Relaxed surfaces of ScTeRh (F-43m)

Miller indices refer to the conventional cell with roughly a = 6.3 Å. A slab's termination, or an adsorbate's site, needn't be the most stable one. Unless it was free, the lattice is the bulk crystal's, which may come from another functional.

A (110) slab (4 Rh, 4 Sc and 4 Te atoms), relaxed in r2SCAN+rVV10:
12
Lattice="4.4224 0 0 0 6.2542 0 0 0 21.5336" pbc="T T F"
Te 0 3.213 7.276
Sc 0 0.058 7.591
Rh 2.211 1.53 7.666
Sc 2.211 3.083 9.607
Rh 0 4.695 9.682
Te 2.211 6.183 9.7
Te 0 3.056 11.834
Rh 2.211 1.568 11.852
Sc 0 6.21 11.927
Sc 2.211 3.185 13.943
Rh 0 4.657 13.868
Te 2.211 0.086 14.258

A (110) slab with H added as an adsorbate (1 H, 8 Rh, 8 Sc and 8 Te atoms, net moment 0.8 μB), relaxed in r2SCAN+rVV10 with the first 12 atoms held:
25
Lattice="4.4224 6.2542 0 -4.4224 6.2542 0 0 0 21.5336" pbc="T T F"
Te 0 3.213 6.026
Te 0 9.467 6.026
Sc 0 0.058 6.341
Sc 0 6.313 6.341
Rh -2.211 7.784 6.416
Rh 2.211 7.784 6.416
Rh 0 4.695 8.432
Te -2.211 6.183 8.45
Te 2.211 6.183 8.45
Sc -2.211 9.337 8.357
Sc 2.211 9.337 8.357
Rh 0 10.95 8.432
Te -0.002 3.074 10.554
Rh -2.222 7.806 10.603
Rh 2.223 7.802 10.606
Te 0.003 9.293 10.601
Sc 0 6.205 10.678
Sc 0.001 12.44 10.697
Rh 0.005 10.863 12.63
Sc -2.181 3.083 12.775
Sc 2.183 3.087 12.765
Rh -0.022 4.533 12.776
Te -2.181 6.263 12.943
Te 2.188 6.258 12.95
H 0.089 3.096 13.704
